Relaxed surfaces of Hg2In4O2S4SeCl2 (Pm)

Miller indices refer to the conventional cell with roughly a = 7.0 Å, b = 4.0 Å, c = 24.9 Å, beta = 91.5°. A slab's termination, or an adsorbate's site, needn't be the most stable one. Unless it was free, the lattice is the bulk crystal's, which may come from another functional.

A (001) slab (4 Cl, 4 Hg, 8 In, 4 O, 8 S and 2 Se atoms), relaxed in r2SCAN+rVV10 with the first 14 atoms held:
30
Lattice="4.0398 0 0 0 7.0176 0 0 0 36.3662" pbc="T T F"
Hg 0 6.996 11.934
Hg 2.02 3.742 12.087
S 0 0.081 14.47
S 2.02 3.608 14.562
In 2.02 5.978 15.805
In 0 2.391 15.85
S 2.02 1.243 17.134
S 0 4.789 17.16
In 0 4.775 19.686
Hg 2.02 1.101 19.751
S 2.02 3.573 20.459
S 0 6.989 20.718
Cl 2.02 1.801 23.556
Cl 2.02 5.316 23.559
S 2.02 6.075 7.198
S 0 2.391 7.36
Hg 0 4.851 8.013
In 2.02 1.259 8.276
Se 0 4.703 10.766
Se 2.02 1.322 10.892
In 2.02 0.049 25.366
In 2.02 3.559 25.364
O 0 0.051 26.007
O 0 3.56 26.003
O 2.02 1.806 26.744
O 2.02 5.312 26.747
In 0 1.805 27.386
In 0 5.314 27.387
Cl 0 0.051 29.195
Cl 0 3.559 29.194
